Relaxed structures from a DFT study of SiCl3OCH(CH3)2 adsorbed on Si/Ti-terminated Ti5Si3(0001)

They can include metastable forms and reference structures, such as a clean host or a free molecule. Learned potentials proposed many of the starting structures, and made any amorphous part.

A slab (C3Cl3H7OSi37Ti54, net moment 1.1 μB), relaxed in rev-vdW-DF2 with the first 48 atoms held:
105
Lattice="12.894 0 0 -6.447 11.1665 0 0 0 27.5" pbc="T T F"
Si 6.447 0.807 6
Si 2.525 1.458 6
Si 10.369 1.458 6
Ti 0 1.858 6
Ti 4.838 2.793 6
Ti 8.056 2.793 6
Si 0 4.529 6
Si 3.922 5.18 6
Si 8.972 5.18 6
Ti 6.447 5.58 6
Ti -1.609 6.515 6
Ti 1.609 6.515 6
Si 6.447 8.251 6
Si -2.525 8.902 6
Si 2.525 8.902 6
Ti 0 9.303 6
Ti -4.838 10.237 6
Ti 4.838 10.237 6
Ti 4.298 0 7.276
Ti 8.596 0 7.276
Ti -2.149 3.722 7.276
Ti 2.149 3.722 7.276
Ti -4.298 7.444 7.276
Ti 4.298 7.444 7.276
Ti 1.609 0.929 8.552
Ti 11.285 0.929 8.552
Ti 6.447 1.864 8.552
Si 3.922 2.264 8.552
Si 8.972 2.264 8.552
Si 0 2.915 8.552
Ti 4.838 4.651 8.552
Ti 8.056 4.651 8.552
Ti 0 5.586 8.552
Si -2.525 5.987 8.552
Si 2.525 5.987 8.552
Si 6.447 6.637 8.552
Ti -1.609 8.373 8.552
Ti 1.609 8.373 8.552
Ti 6.447 9.308 8.552
Si -3.922 9.709 8.552
Si 3.922 9.709 8.552
Si 0 10.36 8.552
Ti 4.298 0 9.829
Ti 8.596 0 9.829
Ti -2.149 3.722 9.829
Ti 2.149 3.722 9.829
Ti -4.298 7.444 9.829
Ti 4.298 7.444 9.829
Ti -0.008 1.808 11.04
Ti 1.576 6.534 11.028
Ti -0.001 9.264 11.03
Ti -4.887 10.257 11.039
Si 6.449 0.749 11.126
Si 2.534 1.463 11.054
Si 10.341 1.472 11.074
Ti 4.859 2.806 11.107
Ti 8.023 2.805 11.085
Si 3.873 5.211 11.126
Si 9.002 5.197 11.111
Ti 6.44 5.546 11.086
Ti -1.588 6.528 11.083
Si 6.446 8.221 11.073
Ti 4.866 10.254 11.069
Si 0.001 4.488 11.172
Si -2.561 8.924 11.175
Si 2.551 8.917 11.162
Ti 8.638 0.023 12.532
Ti 4.247 0.067 12.512
Ti 2.18 3.644 12.512
Ti 10.721 3.686 12.534
Ti 8.551 7.441 12.535
Ti 4.34 7.469 12.531
Ti 1.6 0.924 13.442
Ti 11.271 0.942 13.459
Ti 6.446 1.847 13.492
Ti 8.041 4.642 13.478
Ti 4.822 4.658 13.493
Si 2.535 5.981 13.478
Ti 6.451 9.289 13.459
Si 0 10.37 13.481
Si -0.005 2.862 13.584
Si -2.553 5.971 13.617
Si -3.971 9.732 13.581
Si 3.963 9.732 13.646
Si 8.928 2.284 13.717
Ti -0.013 5.59 13.66
Si 6.442 6.588 13.718
Ti -1.614 8.361 13.668
Ti 1.62 8.379 13.69
Si 3.967 2.291 13.765
Si -0.158 7.343 15.766
O 1.315 8.197 15.849
Cl 0.607 5.032 15.911
Cl -1.798 9.182 15.906
H 4.019 8.207 16.174
H 2.707 10.511 16.192
H 3.281 6.821 17.026
C 3.417 7.912 17.047
C 2.079 8.621 17.055
C 2.152 10.134 17.064
H 1.144 10.573 17.054
Cl -0.757 7.015 17.761
H 1.476 8.271 17.905
H 3.975 8.175 17.958
H 2.669 10.47 17.976

A slab (C3Cl3H7OSi37Ti54, net moment 1.1 μB), relaxed in rev-vdW-DF2 with the first 48 atoms held:
105
Lattice="12.894 0 0 -6.447 11.1665 0 0 0 27.5" pbc="T T F"
Si 6.447 0.807 6
Si 2.525 1.458 6
Si 10.369 1.458 6
Ti 0 1.858 6
Ti 4.838 2.793 6
Ti 8.056 2.793 6
Si 0 4.529 6
Si 3.922 5.18 6
Si 8.972 5.18 6
Ti 6.447 5.58 6
Ti -1.609 6.515 6
Ti 1.609 6.515 6
Si 6.447 8.251 6
Si -2.525 8.902 6
Si 2.525 8.902 6
Ti 0 9.303 6
Ti -4.838 10.237 6
Ti 4.838 10.237 6
Ti 4.298 0 7.276
Ti 8.596 0 7.276
Ti -2.149 3.722 7.276
Ti 2.149 3.722 7.276
Ti -4.298 7.444 7.276
Ti 4.298 7.444 7.276
Ti 1.609 0.929 8.552
Ti 11.285 0.929 8.552
Ti 6.447 1.864 8.552
Si 3.922 2.264 8.552
Si 8.972 2.264 8.552
Si 0 2.915 8.552
Ti 4.838 4.651 8.552
Ti 8.056 4.651 8.552
Ti 0 5.586 8.552
Si -2.525 5.987 8.552
Si 2.525 5.987 8.552
Si 6.447 6.637 8.552
Ti -1.609 8.373 8.552
Ti 1.609 8.373 8.552
Ti 6.447 9.308 8.552
Si -3.922 9.709 8.552
Si 3.922 9.709 8.552
Si 0 10.36 8.552
Ti 4.298 0 9.829
Ti 8.596 0 9.829
Ti -2.149 3.722 9.829
Ti 2.149 3.722 9.829
Ti -4.298 7.444 9.829
Ti 4.298 7.444 9.829
Ti -0.009 1.809 11.042
Ti 1.574 6.532 11.024
Ti -0.003 9.262 11.028
Ti -4.887 10.257 11.039
Si 6.45 0.748 11.128
Si 2.534 1.464 11.053
Si 10.34 1.472 11.078
Ti 4.86 2.806 11.108
Ti 8.023 2.804 11.084
Si 3.873 5.212 11.127
Si 9.001 5.197 11.108
Ti 6.44 5.547 11.084
Ti -1.587 6.529 11.083
Si 6.445 8.221 11.077
Ti 4.865 10.254 11.077
Si 0.001 4.488 11.166
Si -2.563 8.925 11.175
Si 2.548 8.916 11.153
Ti 8.641 0.015 12.535
Ti 4.247 0.068 12.513
Ti 2.18 3.645 12.511
Ti 10.721 3.692 12.534
Ti 8.554 7.439 12.535
Ti 4.336 7.478 12.534
Ti 1.596 0.924 13.439
Ti 11.267 0.942 13.465
Ti 6.444 1.845 13.495
Ti 8.036 4.639 13.471
Ti 4.821 4.658 13.494
Si 2.537 5.981 13.48
Ti 6.447 9.286 13.466
Si 0 10.37 13.487
Si -0.006 2.867 13.585
Ti -0.01 5.602 13.634
Si -2.552 5.971 13.624
Si -3.973 9.732 13.579
Si 8.928 2.284 13.711
Si 6.44 6.589 13.712
Ti -1.613 8.364 13.666
Ti 1.608 8.371 13.658
Si 3.962 9.732 13.677
Si 3.966 2.291 13.765
Si -0.341 7.21 15.825
Cl 0.621 5.048 15.914
Cl -1.791 9.163 15.904
Cl 1.55 8.335 16.206
H -2.232 4.67 16.614
O -0.978 6.992 17.318
H 9.541 5.778 17.459
C -2.488 5.109 17.59
C -1.314 5.881 18.174
H 10.116 4.29 18.266
H -0.436 5.218 18.255
C -1.622 6.476 19.539
H -2.489 7.149 19.475
H -0.763 7.049 19.913
H -1.849 5.675 20.258

A slab (C3Cl3H7OSi37Ti54, net moment 2.7 μB), relaxed in rev-vdW-DF2 with the first 48 atoms held:
105
Lattice="12.894 0 0 -6.447 11.1665 0 0 0 27.5" pbc="T T F"
Si 6.447 0.807 6
Si 2.525 1.458 6
Si 10.369 1.458 6
Ti 0 1.858 6
Ti 4.838 2.793 6
Ti 8.056 2.793 6
Si 0 4.529 6
Si 3.922 5.18 6
Si 8.972 5.18 6
Ti 6.447 5.58 6
Ti -1.609 6.515 6
Ti 1.609 6.515 6
Si 6.447 8.251 6
Si -2.525 8.902 6
Si 2.525 8.902 6
Ti 0 9.303 6
Ti -4.838 10.237 6
Ti 4.838 10.237 6
Ti 4.298 0 7.276
Ti 8.596 0 7.276
Ti -2.149 3.722 7.276
Ti 2.149 3.722 7.276
Ti -4.298 7.444 7.276
Ti 4.298 7.444 7.276
Ti 1.609 0.929 8.552
Ti 11.285 0.929 8.552
Ti 6.447 1.864 8.552
Si 3.922 2.264 8.552
Si 8.972 2.264 8.552
Si 0 2.915 8.552
Ti 4.838 4.651 8.552
Ti 8.056 4.651 8.552
Ti 0 5.586 8.552
Si -2.525 5.987 8.552
Si 2.525 5.987 8.552
Si 6.447 6.637 8.552
Ti -1.609 8.373 8.552
Ti 1.609 8.373 8.552
Ti 6.447 9.308 8.552
Si -3.922 9.709 8.552
Si 3.922 9.709 8.552
Si 0 10.36 8.552
Ti 4.298 0 9.829
Ti 8.596 0 9.829
Ti -2.149 3.722 9.829
Ti 2.149 3.722 9.829
Ti -4.298 7.444 9.829
Ti 4.298 7.444 9.829
Ti 4.89 2.823 11.021
Ti 4.871 10.257 11.02
Si 6.447 0.788 11.063
Ti 0 1.827 11.07
Ti 8.025 2.821 11.051
Si 0.002 4.486 11.112
Si 3.905 5.19 11.064
Si 9.006 5.2 11.083
Ti 6.455 5.541 11.053
Ti -1.574 6.536 11.087
Ti 1.588 6.533 11.091
Si 6.447 8.217 11.149
Si -2.562 8.926 11.113
Si 2.575 8.931 11.126
Ti 0.005 9.275 11.093
Ti -4.865 10.253 11.069
Si 2.556 1.476 11.184
Si 10.338 1.476 11.15
Ti 4.348 0.008 12.527
Ti 8.539 0.02 12.518
Ti -2.158 3.742 12.537
Ti 2.18 3.76 12.527
Ti -4.287 7.425 12.537
Ti 4.289 7.386 12.518
Ti 6.448 1.869 13.439
Ti 4.843 4.649 13.438
Ti 8.086 4.669 13.464
Ti 0.006 5.576 13.487
Ti -1.618 8.385 13.488
Ti 1.608 8.372 13.48
Si 3.906 9.7 13.479
Ti 11.262 0.93 13.633
Si 3.998 2.308 13.601
Si 8.93 2.297 13.615
Si 0.001 2.905 13.608
Si 6.454 6.585 13.619
Ti 6.436 9.29 13.635
Si -3.931 9.714 13.605
Si -2.481 6.012 13.698
Si 2.49 6.008 13.726
Si 0.001 10.318 13.729
Ti 1.672 0.965 13.784
Si 6.319 11.098 15.726
Cl 2.588 1.488 15.833
Cl 10.696 0.748 16.066
Cl 6.001 8.897 16.071
O 0.47 0.283 17.202
H 5.416 10.593 18.378
C 6.367 11.141 18.508
H -1.055 1.907 18.654
H -5.347 9.329 18.679
C -0.342 1.292 19.22
C -5.523 10.261 19.234
H 0.597 1.854 19.326
H -4.565 10.791 19.338
H 12.137 1.107 20.221
H 6.998 10.006 20.237
